Relaxed structures: Pm-3n W(100) on Fm-3m PbSe(100)

4 cells of W(100) on 5 of PbSe(100), with [001] along [01-3]; the film is strained by −3.5% and −3.5% in the plane and +2.3% along its normal. The learned potential PET-MAD placed the film on the substrate, for up to three pairs of terminations. DFT then relaxed up to 6 Å on each side of the interface, with the rest of the substrate held and the rest of the film rigid, and the same atoms of each slab alone.

The strained slab of Pm-3n W(100) alone (W80), relaxed in r2SCAN+rVV10:
80
Lattice="4.3452 8.6904 0 -8.6904 4.3452 0 0 0 25.6" pbc="T T F"
W -2.314 2.541 7.089
W -6.659 4.714 7.089
W -0.141 6.887 7.089
W -4.486 9.059 7.089
W -0.684 0.37 7.261
W -5.029 2.543 7.261
W 0.402 2.541 7.26
W -3.943 4.714 7.26
W 1.489 4.715 7.261
W -2.856 6.888 7.261
W 2.575 6.886 7.26
W -1.77 9.059 7.26
W -1.227 4.714 8.163
W -5.572 6.886 8.163
W 0.945 9.059 8.163
W -3.4 11.232 8.163
W -1.237 2.003 9.655
W -3.39 3.08 9.654
W 0.945 3.628 9.685
W -5.582 4.176 9.655
W -7.735 5.252 9.654
W -3.4 5.8 9.685
W 0.935 6.349 9.655
W -1.217 7.425 9.654
W 3.118 7.973 9.685
W -3.41 8.521 9.655
W -5.562 9.597 9.654
W -1.227 10.146 9.685
W -1.227 4.714 10.88
W -5.572 6.887 10.88
W 0.945 9.059 10.88
W -3.4 11.232 10.88
W -0.685 0.368 12.218
W -5.031 2.54 12.218
W -2.313 2.542 12.218
W 0.403 2.542 12.217
W -6.659 4.715 12.218
W -3.943 4.714 12.217
W 1.487 4.713 12.218
W -2.858 6.885 12.218
W -0.141 6.887 12.218
W 2.575 6.887 12.217
W -4.486 9.06 12.218
W -1.77 9.059 12.217
W -1.227 4.714 13.489
W -5.572 6.886 13.489
W 0.945 9.059 13.489
W -3.4 11.232 13.489
W -1.233 2.001 14.801
W -3.389 3.08 14.801
W 0.946 3.628 14.764
W -5.578 4.174 14.801
W -7.735 5.253 14.801
W -3.399 5.8 14.764
W 0.94 6.346 14.801
W -1.217 7.425 14.801
W 3.119 7.973 14.764
W -3.406 8.519 14.801
W -5.562 9.598 14.801
W -1.226 10.145 14.764
W -1.226 4.713 16.075
W -5.571 6.886 16.075
W 0.947 9.059 16.075
W -3.398 11.231 16.075
W -0.679 0.374 17.253
W -5.024 2.547 17.253
W 0.4 2.534 17.259
W -3.945 4.706 17.259
W 1.494 4.719 17.253
W -2.851 6.892 17.253
W 2.572 6.879 17.259
W -1.773 9.051 17.259
W -2.312 2.54 17.512
W -6.657 4.713 17.512
W -0.14 6.885 17.512
W -4.485 9.058 17.512
W -1.232 4.713 18.526
W -5.577 6.886 18.526
W 0.941 9.058 18.526
W -3.405 11.231 18.526

The interface (Pb40Se40W80), relaxed in r2SCAN+rVV10:
160
Lattice="4.3452 8.6904 0 -8.6904 4.3452 0 0 0 50.4" pbc="T T F"
Pb -2.178 2.171 7.709
Se -4.348 4.338 7.688
Se -0.002 4.338 7.688
Pb -6.523 6.516 7.709
Pb -2.178 6.516 7.709
Pb 2.167 6.516 7.709
Se -4.348 8.683 7.688
Se -0.003 8.683 7.688
Pb -2.178 10.861 7.709
Se -4.348 13.028 7.688
Se -2.177 2.169 10.594
Pb -4.349 4.345 10.586
Pb -0.003 4.345 10.586
Se -6.522 6.514 10.594
Se -2.177 6.514 10.594
Se 2.168 6.514 10.594
Pb -4.349 8.69 10.586
Pb -0.003 8.69 10.586
Pb 4.342 8.69 10.586
Se -2.177 10.859 10.594
Se 0 0 13.795
Pb -2.173 2.173 13.795
Se -4.345 4.345 13.795
Se 0 4.345 13.795
Pb -6.518 6.518 13.795
Pb -2.173 6.518 13.795
Pb 2.173 6.518 13.795
Se -4.345 8.69 13.795
Se 0 8.69 13.795
Pb -2.173 10.863 13.795
Pb 0 0 16.868
Se -2.173 2.173 16.868
Pb -4.345 4.345 16.868
Pb 0 4.345 16.868
Se -6.518 6.518 16.868
Se -2.173 6.518 16.868
Se 2.173 6.518 16.868
Pb -4.345 8.69 16.868
Pb 0 8.69 16.868
Se -2.173 10.863 16.868
Se 0 0 19.94
Pb -2.173 2.173 19.94
Se -4.345 4.345 19.94
Se 0 4.345 19.94
Pb -6.518 6.518 19.94
Pb -2.173 6.518 19.94
Pb 2.173 6.518 19.94
Se -4.345 8.69 19.94
Se 0 8.69 19.94
Pb -2.173 10.863 19.94
Pb 0 0 23.013
Se -2.173 2.173 23.013
Pb -4.345 4.345 23.013
Pb 0 4.345 23.013
Se -6.518 6.518 23.013
Se -2.173 6.518 23.013
Se 2.173 6.518 23.013
Pb -4.345 8.69 23.013
Pb 0 8.69 23.013
Se -2.173 10.863 23.013
Se -0.038 4.341 25.907
Pb -2.218 6.531 25.949
Pb -6.531 6.554 25.942
Pb 2.151 6.557 25.916
Se -4.355 12.992 25.893
Pb -2.199 2.205 25.973
Se -4.337 8.678 26.001
Se -0.014 8.703 26
Pb -2.213 10.874 25.977
Se -4.348 4.345 26.051
Se 0.376 1.75 28.76
Se 1.936 5.224 28.788
Pb -6.514 3.546 29.448
Pb 3.344 7.818 29.423
Pb 0.188 7.783 29.479
Pb -0.657 4.238 29.676
Pb -5.7 7.085 29.703
Se -3.231 1.761 30.07
Se -3.14 9.565 30.093
Se -3.185 5.648 30.16
W 0.15 1.379 31.216
W 2.16 5.578 31.245
W -4.308 3.636 31.312
W -2.063 7.666 31.304
W -2.048 2.371 32.356
W -6.484 4.587 32.395
W 0.105 6.713 32.42
W -4.322 8.925 32.363
W 2.269 8.357 32.505
W 0.07 9.462 32.456
W -2.102 10.532 32.455
W -4.304 11.633 32.496
W 0.077 4.013 32.588
W -2.108 5.101 32.591
W -4.27 6.202 32.596
W -6.459 7.288 32.586
W 0.082 1.31 33.817
W -4.277 3.453 33.789
W 2.236 5.642 33.832
W -2.104 7.853 33.788
W -1.557 3.472 35.046
W -4.821 7.829 35.048
W 0.607 7.818 35.018
W 3.33 7.823 35.044
W -3.735 9.992 34.993
W -1.015 9.996 35.049
W 1.703 10.001 34.993
W -2.639 12.175 35.01
W 1.155 3.477 35.115
W -5.904 5.641 35.054
W -3.188 5.652 35.074
W -0.475 5.66 35.059
W 0.065 1.297 36.355
W -4.272 3.474 36.358
W 2.245 5.658 36.361
W -2.107 7.829 36.357
W -2.104 2.392 37.624
W 0.07 4.022 37.625
W -6.449 4.565 37.624
W -2.104 5.108 37.624
W -4.275 6.194 37.625
W 0.069 6.737 37.624
W -6.449 7.281 37.624
W 2.243 8.367 37.625
W -4.276 8.91 37.624
W 0.068 9.454 37.624
W -2.102 10.539 37.625
W -4.277 11.626 37.624
W 0.071 1.307 38.935
W -4.275 3.48 38.935
W 2.243 5.652 38.935
W -2.102 7.825 38.935
W 1.156 3.48 40.149
W -3.189 5.652 40.149
W 3.328 7.825 40.149
W -1.017 9.997 40.149
W -1.564 3.471 40.178
W -5.909 5.644 40.178
W -0.472 5.656 40.177
W -4.817 7.829 40.177
W 0.609 7.816 40.178
W -3.736 9.989 40.178
W 1.7 10.001 40.177
W -2.645 12.174 40.177
W 0.07 1.307 41.63
W -4.275 3.479 41.63
W 2.243 5.652 41.63
W -2.103 7.825 41.63
W 0.077 4.029 42.569
W -2.1 5.103 42.566
W -4.269 6.201 42.569
W -6.445 7.275 42.566
W 2.249 8.374 42.569
W 0.073 9.448 42.566
W -2.096 10.546 42.569
W -4.272 11.62 42.566
W -2.101 2.396 42.765
W -6.446 4.568 42.765
W 0.072 6.741 42.765
W -4.274 8.914 42.765

The strained slab of Pm-3n W(100) alone (W80), relaxed in r2SCAN+rVV10:
80
Lattice="4.3452 8.6904 0 -8.6904 4.3452 0 0 0 25.6" pbc="T T F"
W 0.052 1.305 7.104
W -4.294 3.478 7.104
W 2.224 5.65 7.104
W -2.121 7.823 7.104
W -2.121 2.392 8.126
W -6.466 4.564 8.126
W 0.052 6.737 8.126
W -4.293 8.909 8.126
W 0.066 4.013 8.283
W -2.135 5.115 8.282
W -4.279 6.186 8.283
W -6.48 7.288 8.282
W 2.239 8.358 8.283
W 0.037 9.46 8.282
W -2.107 10.531 8.283
W -4.308 11.633 8.282
W 0.052 1.305 9.54
W -4.294 3.478 9.54
W 2.224 5.651 9.54
W -2.121 7.823 9.54
W -1.58 3.475 10.778
W 1.138 3.478 10.837
W -5.925 5.647 10.778
W -3.208 5.65 10.837
W -0.491 5.653 10.778
W -4.836 7.826 10.778
W 0.593 7.82 10.778
W 3.31 7.823 10.837
W -3.752 9.993 10.778
W -1.035 9.996 10.837
W 1.682 9.998 10.778
W -2.663 12.171 10.778
W 0.051 1.305 12.128
W -4.294 3.478 12.128
W 2.224 5.651 12.128
W -2.122 7.823 12.128
W -2.122 2.392 13.383
W 0.052 4.021 13.383
W -6.467 4.564 13.383
W -2.122 5.108 13.383
W -4.293 6.193 13.383
W 0.051 6.737 13.383
W -6.467 7.28 13.383
W 2.225 8.366 13.383
W -4.294 8.909 13.383
W 0.05 9.453 13.383
W -2.121 10.539 13.383
W -4.295 11.626 13.383
W 0.053 1.307 14.694
W -4.293 3.479 14.694
W 2.225 5.652 14.694
W -2.12 7.824 14.694
W -1.582 3.47 15.936
W 1.138 3.479 15.907
W -5.927 5.643 15.936
W -3.208 5.651 15.907
W -0.49 5.655 15.935
W -4.836 7.828 15.935
W 0.591 7.816 15.936
W 3.31 7.824 15.907
W -3.754 9.988 15.936
W -1.035 9.997 15.907
W 1.682 10 15.935
W -2.663 12.173 15.935
W 0.052 1.306 17.389
W -4.293 3.479 17.389
W 2.224 5.651 17.389
W -2.121 7.824 17.389
W 0.059 4.028 18.327
W -2.118 5.102 18.324
W -4.287 6.2 18.327
W -6.463 7.274 18.324
W 2.231 8.373 18.327
W 0.055 9.447 18.324
W -2.114 10.546 18.327
W -4.29 11.62 18.324
W -2.119 2.395 18.523
W -6.464 4.568 18.523
W 0.053 6.74 18.523
W -4.292 8.913 18.523
